Relaxed crystal structures

Cu2GaS3 (Cc), relaxed in r2SCAN:
{"group": "Cc", "cell": {"a": 11.124, "b": 6.426, "c": 7.102, "beta": 120.51}, "sites": [["Ga", "4a", 0, 0.0871, 0], ["Cu", "4a", 0.3427, 0.0865, 0.0109], ["Cu", "4a", 0.6741, 0.0769, 0.0138], ["S", "4a", 0.1319, 0.0847, 0.3793], ["S", "4a", 0.4641, 0.0785, 0.3786], ["S", "4a", 0.7956, 0.0848, 0.3806]]}

Cu2InS3 (Cc), relaxed in r2SCAN:
{"group": "Cc", "cell": {"a": 11.403, "b": 6.618, "c": 7.339, "beta": 120.81}, "sites": [["In", "4a", 0, 0.0938, 0], ["Cu", "4a", 0.3446, 0.0856, 0.0097], ["Cu", "4a", 0.6743, 0.0763, 0.0235], ["S", "4a", 0.1458, 0.096, 0.3949], ["S", "4a", 0.4614, 0.056, 0.3677], ["S", "4a", 0.7848, 0.0926, 0.3827]]}
